Relaxed surfaces of In3LuO6 (Ia-3)

Miller indices refer to the conventional cell with roughly a = 10.2 Å. A slab's termination, or an adsorbate's site, needn't be the most stable one. Unless it was free, the lattice is the bulk crystal's, which may come from another functional.

A (111) slab (36 In, 12 Lu and 72 O atoms), relaxed in r2SCAN:
120
Lattice="14.4617 0 0 7.2309 12.5242 0 0 0 23.256" pbc="T T F"
O 5.504 3.056 7.609
O 9.063 3.239 7.609
O 7.126 6.229 7.609
O 7.505 0.046 8.002
O 3.518 6.001 8.002
O 10.669 6.477 8.002
O 10.627 0.022 8.162
O 1.936 3.31 8.162
O 14.63 6.364 8.163
O 9.129 9.192 8.162
O 12.658 9.196 8.163
O 16.097 9.488 8.163
Lu 7.231 4.175 8.323
In 12.625 7.087 8.517
In 16.474 7.39 8.517
In 14.287 10.572 8.517
In 5.778 1.214 8.61
In 10.521 4.397 8.61
In 5.393 6.913 8.61
In 9.081 1.374 8.685
In 3.88 3.973 8.685
Lu 14.552 4.242 8.73
In 8.731 7.177 8.685
Lu 10.859 10.326 8.73
Lu 17.974 10.481 8.73
O 14.092 1.999 8.949
O 20.146 11.204 8.949
O 9.147 11.845 8.949
In 12.362 0.856 8.956
In 1.791 1.39 8.956
In 7.539 10.278 8.956
O 12.505 4.889 9.272
O 18.437 8.385 9.272
O 12.444 11.774 9.272
O 3.895 1.817 9.479
O 10.94 2.465 9.479
O 6.857 8.242 9.479
O 7.29 2.301 9.692
O 5.579 5.06 9.692
O 8.824 5.163 9.692
O 16.156 7.293 10.625
O 12.7 7.41 10.625
O 14.529 10.345 10.625
O 14.807 4.229 10.835
O 10.721 10.111 10.835
O 17.857 10.709 10.835
O 9.196 0.756 11.031
O 3.287 4.182 11.031
O 9.209 7.586 11.031
O 12.58 0.717 11.107
O 1.562 1.271 11.107
O 7.55 10.536 11.107
In 12.867 5.325 11.411
In 17.878 8.481 11.411
In 12.64 11.243 11.411
In 14.157 2.203 11.512
In 19.937 11.159 11.512
In 9.291 11.686 11.512
Lu 3.615 2.087 11.628
Lu 10.846 2.087 11.628
Lu 7.231 8.349 11.628
Lu 14.462 8.349 11.628
In 7.535 1.972 11.744
In 5.171 5.013 11.744
In 8.987 5.54 11.744
In 16.284 5.456 11.845
In 11.045 8.218 11.845
In 16.056 11.374 11.845
O 5.669 2.904 12.149
O 9.112 3.458 12.149
O 6.911 6.163 12.149
O 12.497 3.419 12.225
O 19.714 9.113 12.225
O 11.174 12.516 12.225
O 11.066 5.99 12.421
O 18.203 6.588 12.421
O 14.116 12.47 12.421
O 14.394 6.354 12.631
O 16.224 9.289 12.631
O 12.767 9.406 12.631
O 14.402 1.873 13.564
O 20.1 11.536 13.564
O 8.883 11.639 13.564
O 10.752 1.71 13.777
O 3.336 2.357 13.777
O 7.605 8.457 13.777
O 16.48 4.924 13.984
O 10.487 8.314 13.984
O 16.419 11.81 13.984
O 7.601 2.176 14.307
In 5.439 2.784 14.3
In 9.331 3.319 14.3
O 5.315 4.854 14.307
O 8.777 5.495 14.307
In 6.922 6.421 14.3
Lu 10.949 6.218 14.526
Lu 18.064 6.373 14.526
Lu 14.372 12.457 14.526
In 3.351 0.202 14.571
In 12.611 2.801 14.571
In 15.914 2.961 14.646
In 5.73 9.521 14.571
In 9.069 9.786 14.646
In 18.402 12.302 14.646
In 14.637 6.127 14.739
In 12.449 9.309 14.739
In 16.299 9.612 14.739
Lu 0 0 14.933
O 5.295 0.865 15.094
O 11.065 4.153 15.094
O 12.827 7.211 15.093
O 5.333 7.506 15.094
O 16.265 7.503 15.093
O 14.294 10.335 15.093
O 14.187 4.128 15.254
O 18.254 10.222 15.254
O 10.943 10.698 15.254
O 12.63 0.936 15.647
O 1.727 1.118 15.647
O 7.336 10.47 15.647

A (111) slab with OH added as an adsorbate (1 H, 36 In, 12 Lu and 73 O atoms, net moment 1 μB), relaxed in r2SCAN with the first 62 atoms held:
122
Lattice="14.4617 0 0 7.2309 12.5242 0 0 0 23.256" pbc="T T F"
O 5.504 3.056 6.359
O 9.063 3.239 6.359
O 7.126 6.229 6.359
O 7.505 0.046 6.752
O 3.518 6.001 6.752
O 10.669 6.477 6.752
O 10.627 0.022 6.912
O 1.936 3.31 6.912
O 14.63 6.364 6.913
O 9.129 9.192 6.912
O 12.658 9.196 6.913
O 16.097 9.488 6.913
Lu 7.231 4.175 7.073
In 12.625 7.087 7.267
In 16.474 7.39 7.267
In 14.287 10.572 7.267
In 5.778 1.214 7.36
In 9.081 1.374 7.435
In 3.88 3.973 7.435
In 10.521 4.397 7.36
In 5.393 6.913 7.36
In 8.731 7.177 7.435
Lu 14.552 4.242 7.48
Lu 10.859 10.326 7.48
Lu 17.974 10.481 7.48
In 12.362 0.856 7.706
In 1.791 1.39 7.706
O 14.092 1.999 7.699
In 7.539 10.278 7.706
O 20.146 11.204 7.699
O 9.147 11.845 7.699
O 12.505 4.889 8.022
O 18.437 8.385 8.022
O 12.444 11.774 8.022
O 3.895 1.817 8.229
O 10.94 2.465 8.229
O 6.857 8.242 8.229
O 7.29 2.301 8.442
O 5.579 5.06 8.442
O 8.824 5.163 8.442
O 16.156 7.293 9.375
O 12.7 7.41 9.375
O 14.529 10.345 9.375
O 14.807 4.229 9.585
O 10.721 10.111 9.585
O 17.857 10.709 9.585
O 9.196 0.756 9.781
O 3.287 4.182 9.781
O 9.209 7.586 9.781
O 12.58 0.717 9.857
O 1.562 1.271 9.857
O 7.55 10.536 9.857
In 12.867 5.325 10.161
In 17.878 8.481 10.161
In 12.64 11.243 10.161
In 14.157 2.203 10.262
In 19.937 11.159 10.262
In 9.291 11.686 10.262
Lu 3.615 2.087 10.378
Lu 10.846 2.087 10.378
Lu 7.231 8.349 10.378
Lu 14.462 8.349 10.378
In 7.538 1.98 10.493
In 5.174 5.021 10.496
In 9.023 5.548 10.52
In 11.074 8.195 10.531
In 16.282 5.459 10.591
In 16.047 11.375 10.586
O 5.664 2.909 10.898
O 9.121 3.437 10.871
O 6.881 6.21 10.899
O 12.511 3.407 10.983
O 19.706 9.118 10.984
O 11.144 12.503 11.005
O 11.072 5.996 11.206
O 18.198 6.593 11.176
O 14.107 12.486 11.165
O 14.405 6.351 11.373
O 16.235 9.293 11.379
O 12.854 9.458 11.369
O 14.427 1.872 12.306
O 20.109 11.522 12.322
O 8.869 11.511 12.374
O 10.772 1.735 12.541
O 3.336 2.344 12.529
O 10.6 8.394 12.529
O 7.563 8.54 12.547
O 16.477 4.919 12.731
O 16.432 11.827 12.718
O 8.734 5.471 12.897
In 9.338 3.35 13.026
O 7.61 2.186 13.055
In 5.442 2.783 13.05
O 5.313 4.854 13.071
In 6.925 6.438 13.062
In 5.637 9.491 13.228
In 3.362 0.149 13.329
In 12.589 2.863 13.321
Lu 18.048 6.355 13.277
Lu 14.384 12.472 13.269
In 15.933 2.965 13.396
Lu 10.809 6.379 13.445
In 18.401 12.324 13.397
In 14.604 6.134 13.482
In 12.49 9.312 13.458
In 9.189 9.576 13.547
In 16.288 9.612 13.486
Lu 14.482 0.053 13.595
O 5.297 0.86 13.839
O 11.041 4.223 13.847
O 5.32 7.504 13.845
O 16.26 7.5 13.837
O 12.829 7.229 13.851
O 14.32 10.358 13.863
O 14.201 4.119 14.007
O 18.246 10.238 14.006
O 10.985 10.679 14.052
O 12.656 0.947 14.372
O 1.736 1.098 14.385
O 7.326 10.445 14.391
O 9.555 7.741 14.783
H 9.357 7.731 15.721

A (111) slab with OH added as an adsorbate (1 H, 36 In, 12 Lu and 73 O atoms, net moment 1 μB), relaxed in r2SCAN with the first 62 atoms held:
122
Lattice="14.4617 0 0 7.2309 12.5242 0 0 0 23.256" pbc="T T F"
O 5.504 3.056 6.359
O 9.063 3.239 6.359
O 7.126 6.229 6.359
O 7.505 0.046 6.752
O 3.518 6.001 6.752
O 10.669 6.477 6.752
O 10.627 0.022 6.912
O 1.936 3.31 6.912
O 14.63 6.364 6.913
O 9.129 9.192 6.912
O 12.658 9.196 6.913
O 16.097 9.488 6.913
Lu 7.231 4.175 7.073
In 12.625 7.087 7.267
In 16.474 7.39 7.267
In 14.287 10.572 7.267
In 5.778 1.214 7.36
In 9.081 1.374 7.435
In 3.88 3.973 7.435
In 10.521 4.397 7.36
In 5.393 6.913 7.36
In 8.731 7.177 7.435
Lu 14.552 4.242 7.48
Lu 10.859 10.326 7.48
Lu 17.974 10.481 7.48
In 12.362 0.856 7.706
In 1.791 1.39 7.706
O 14.092 1.999 7.699
In 7.539 10.278 7.706
O 20.146 11.204 7.699
O 9.147 11.845 7.699
O 12.505 4.889 8.022
O 18.437 8.385 8.022
O 12.444 11.774 8.022
O 3.895 1.817 8.229
O 10.94 2.465 8.229
O 6.857 8.242 8.229
O 7.29 2.301 8.442
O 5.579 5.06 8.442
O 8.824 5.163 8.442
O 16.156 7.293 9.375
O 12.7 7.41 9.375
O 14.529 10.345 9.375
O 14.807 4.229 9.585
O 10.721 10.111 9.585
O 17.857 10.709 9.585
O 9.196 0.756 9.781
O 3.287 4.182 9.781
O 9.209 7.586 9.781
O 12.58 0.717 9.857
O 1.562 1.271 9.857
O 7.55 10.536 9.857
In 12.867 5.325 10.161
In 17.878 8.481 10.161
In 12.64 11.243 10.161
In 14.157 2.203 10.262
In 19.937 11.159 10.262
In 9.291 11.686 10.262
Lu 3.615 2.087 10.378
Lu 10.846 2.087 10.378
Lu 7.231 8.349 10.378
Lu 14.462 8.349 10.378
In 7.549 1.965 10.513
In 5.158 5.004 10.513
In 8.984 5.555 10.513
In 16.282 5.467 10.585
In 11.054 8.213 10.585
In 16.049 11.369 10.587
O 5.658 2.859 10.899
O 9.152 3.469 10.892
O 6.88 6.193 10.898
O 12.505 3.413 10.983
O 19.715 9.121 10.982
O 11.166 12.513 10.983
O 11.125 6.018 11.149
O 18.147 6.627 11.147
O 14.112 12.404 11.149
O 14.395 6.356 11.377
O 16.221 9.29 11.377
O 12.767 9.402 11.377
O 14.393 1.858 12.317
O 20.118 11.53 12.317
O 8.879 11.654 12.317
O 10.776 1.699 12.534
O 3.3 2.337 12.532
O 7.602 8.492 12.533
O 16.448 4.943 12.746
O 10.516 8.328 12.748
O 16.42 11.775 12.749
O 7.678 2.016 12.775
O 5.13 4.869 12.766
O 8.877 5.63 12.777
In 5.606 2.866 13.101
In 9.196 3.407 13.091
In 6.907 6.235 13.101
Lu 10.984 6.213 13.24
Lu 18.045 6.406 13.238
Lu 14.355 12.426 13.24
In 3.4 0.237 13.295
In 12.554 2.812 13.309
In 5.736 9.46 13.296
In 15.893 2.984 13.367
In 9.099 9.79 13.367
In 18.396 12.279 13.373
In 14.63 6.134 13.484
In 12.46 9.306 13.483
In 16.294 9.605 13.484
Lu 14.457 0 13.638
O 5.335 0.939 13.857
O 10.986 4.151 13.867
O 12.84 7.218 13.857
O 5.375 7.433 13.861
O 16.246 7.511 13.855
O 14.293 10.316 13.855
O 14.143 4.121 13.979
O 18.28 10.185 13.977
O 10.964 10.736 13.976
O 7.209 4.176 14.331
O 12.624 0.922 14.394
O 1.728 1.131 14.387
O 7.351 10.46 14.387
H 7.197 4.177 15.294

A (111) slab (36 In, 12 Lu and 72 O atoms), relaxed in HSE06+D4 with the first 62 atoms held:
120
Lattice="14.4617 0 0 7.2309 12.5242 0 0 0 23.256" pbc="T T F"
O 5.504 3.056 6.359
O 9.063 3.239 6.359
O 7.126 6.229 6.359
O 7.505 0.046 6.752
O 3.518 6.001 6.752
O 10.669 6.477 6.752
O 10.627 0.022 6.912
O 1.936 3.31 6.912
O 14.63 6.364 6.913
O 9.129 9.192 6.912
O 12.658 9.196 6.913
O 16.097 9.488 6.913
Lu 7.231 4.175 7.073
In 12.625 7.087 7.267
In 16.474 7.39 7.267
In 14.287 10.572 7.267
In 5.778 1.214 7.36
In 9.081 1.374 7.435
In 3.88 3.973 7.435
In 10.521 4.397 7.36
In 5.393 6.913 7.36
In 8.731 7.177 7.435
Lu 14.552 4.242 7.48
Lu 10.859 10.326 7.48
Lu 17.974 10.481 7.48
In 12.362 0.856 7.706
In 1.791 1.39 7.706
O 14.092 1.999 7.699
In 7.539 10.278 7.706
O 20.146 11.204 7.699
O 9.147 11.845 7.699
O 12.505 4.889 8.022
O 18.437 8.385 8.022
O 12.444 11.774 8.022
O 3.895 1.817 8.229
O 10.94 2.465 8.229
O 6.857 8.242 8.229
O 7.29 2.301 8.442
O 5.579 5.06 8.442
O 8.824 5.163 8.442
O 16.156 7.293 9.375
O 12.7 7.41 9.375
O 14.529 10.345 9.375
O 14.807 4.229 9.585
O 10.721 10.111 9.585
O 17.857 10.709 9.585
O 9.196 0.756 9.781
O 3.287 4.182 9.781
O 9.209 7.586 9.781
O 12.58 0.717 9.857
O 1.562 1.271 9.857
O 7.55 10.536 9.857
In 12.867 5.325 10.161
In 17.878 8.481 10.161
In 12.64 11.243 10.161
In 14.157 2.203 10.262
In 19.937 11.159 10.262
In 9.291 11.686 10.262
Lu 3.615 2.087 10.378
Lu 10.846 2.087 10.378
Lu 7.231 8.349 10.378
Lu 14.462 8.349 10.378
In 7.539 1.973 10.478
In 5.17 5.009 10.478
In 8.984 5.542 10.478
In 16.285 5.455 10.569
In 11.044 8.217 10.569
In 16.056 11.376 10.569
O 5.677 2.91 10.883
O 9.103 3.462 10.883
O 6.912 6.153 10.883
O 12.505 3.418 10.961
O 19.71 9.121 10.961
O 11.169 12.509 10.961
O 11.058 5.983 11.14
O 18.213 6.585 11.14
O 14.114 12.48 11.14
O 14.391 6.346 11.357
O 16.233 9.29 11.357
O 12.762 9.413 11.357
O 14.404 1.881 12.296
O 20.093 11.534 12.296
O 8.889 11.634 12.296
O 10.744 1.713 12.515
O 3.342 2.363 12.515
O 7.606 8.449 12.515
O 16.478 4.92 12.691
O 10.484 8.318 12.691
O 16.424 11.81 12.691
O 7.606 2.185 13.036
In 5.445 2.784 13.018
In 9.328 3.324 13.018
O 5.32 4.845 13.036
O 8.767 5.495 13.036
In 6.919 6.416 13.018
Lu 10.94 6.224 13.243
Lu 18.064 6.362 13.243
Lu 14.382 12.463 13.243
In 3.356 0.201 13.296
In 12.61 2.806 13.296
In 5.727 9.517 13.296
In 15.916 2.962 13.353
In 14.634 6.128 13.448
In 12.452 9.311 13.448
In 16.299 9.61 13.448
In 9.069 9.784 13.353
In 18.4 12.303 13.353
Lu 0 0 13.651
O 5.295 0.869 13.798
O 11.062 4.151 13.798
O 12.829 7.222 13.796
O 5.336 7.504 13.798
O 16.255 7.5 13.796
O 14.301 10.327 13.796
O 14.194 4.134 13.954
O 18.246 10.225 13.954
O 10.945 10.689 13.954
O 12.621 0.941 14.351
O 1.735 1.124 14.351
O 7.337 10.46 14.351

A (111) slab with OH added as an adsorbate (1 H, 36 In, 12 Lu and 73 O atoms, net moment 1 μB), relaxed in HSE06+D4 with the first 62 atoms held:
122
Lattice="14.4617 0 0 7.2309 12.5242 0 0 0 23.256" pbc="T T F"
O 5.504 3.056 6.359
O 9.063 3.239 6.359
O 7.126 6.229 6.359
O 7.505 0.046 6.752
O 3.518 6.001 6.752
O 10.669 6.477 6.752
O 10.627 0.022 6.912
O 1.936 3.31 6.912
O 14.63 6.364 6.913
O 9.129 9.192 6.912
O 12.658 9.196 6.913
O 16.097 9.488 6.913
Lu 7.231 4.175 7.073
In 12.625 7.087 7.267
In 16.474 7.39 7.267
In 14.287 10.572 7.267
In 5.778 1.214 7.36
In 9.081 1.374 7.435
In 3.88 3.973 7.435
In 10.521 4.397 7.36
In 5.393 6.913 7.36
In 8.731 7.177 7.435
Lu 14.552 4.242 7.48
Lu 10.859 10.326 7.48
Lu 17.974 10.481 7.48
In 12.362 0.856 7.706
In 1.791 1.39 7.706
O 14.092 1.999 7.699
In 7.539 10.278 7.706
O 20.146 11.204 7.699
O 9.147 11.845 7.699
O 12.505 4.889 8.022
O 18.437 8.385 8.022
O 12.444 11.774 8.022
O 3.895 1.817 8.229
O 10.94 2.465 8.229
O 6.857 8.242 8.229
O 7.29 2.301 8.442
O 5.579 5.06 8.442
O 8.824 5.163 8.442
O 16.156 7.293 9.375
O 12.7 7.41 9.375
O 14.529 10.345 9.375
O 14.807 4.229 9.585
O 10.721 10.111 9.585
O 17.857 10.709 9.585
O 9.196 0.756 9.781
O 3.287 4.182 9.781
O 9.209 7.586 9.781
O 12.58 0.717 9.857
O 1.562 1.271 9.857
O 7.55 10.536 9.857
In 12.867 5.325 10.161
In 17.878 8.481 10.161
In 12.64 11.243 10.161
In 14.157 2.203 10.262
In 19.937 11.159 10.262
In 9.291 11.686 10.262
Lu 3.615 2.087 10.378
Lu 10.846 2.087 10.378
Lu 7.231 8.349 10.378
Lu 14.462 8.349 10.378
In 7.54 1.98 10.475
In 5.174 5.017 10.477
In 9.02 5.548 10.503
In 11.073 8.191 10.494
In 16.283 5.458 10.562
In 16.047 11.377 10.561
O 5.674 2.916 10.883
O 9.109 3.44 10.858
O 6.878 6.204 10.885
O 12.521 3.405 10.976
O 19.698 9.123 10.97
O 11.14 12.498 10.991
O 18.207 6.589 11.149
O 14.106 12.497 11.136
O 11.065 5.978 11.169
O 14.401 6.343 11.348
O 12.857 9.47 11.348
O 16.244 9.292 11.357
O 14.433 1.879 12.285
O 20.11 11.502 12.314
O 8.863 11.497 12.361
O 10.76 1.736 12.526
O 3.342 2.357 12.514
O 10.613 8.383 12.477
O 7.548 8.565 12.553
O 16.47 4.913 12.686
O 16.44 11.828 12.675
O 8.722 5.477 12.873
O 7.612 2.196 13.042
In 5.447 2.782 13.017
In 9.33 3.355 12.994
In 6.917 6.436 13.025
O 5.318 4.843 13.054
Lu 18.043 6.333 13.245
In 5.599 9.468 13.18
Lu 14.393 12.478 13.238
In 3.367 0.146 13.29
In 12.58 2.871 13.294
In 15.936 2.969 13.355
In 14.601 6.133 13.44
Lu 10.811 6.377 13.399
In 12.501 9.311 13.417
In 16.284 9.603 13.446
In 18.4 12.327 13.354
Lu 14.484 0.075 13.55
In 9.221 9.575 13.474
O 5.295 0.862 13.79
O 11.029 4.216 13.807
O 12.838 7.238 13.804
O 5.314 7.494 13.801
O 16.25 7.493 13.792
O 14.333 10.351 13.822
O 14.202 4.123 13.952
O 18.231 10.238 13.956
O 10.999 10.673 13.986
O 12.646 0.956 14.321
O 1.748 1.105 14.337
O 7.304 10.43 14.396
O 9.576 7.771 14.742
H 9.385 7.765 15.679
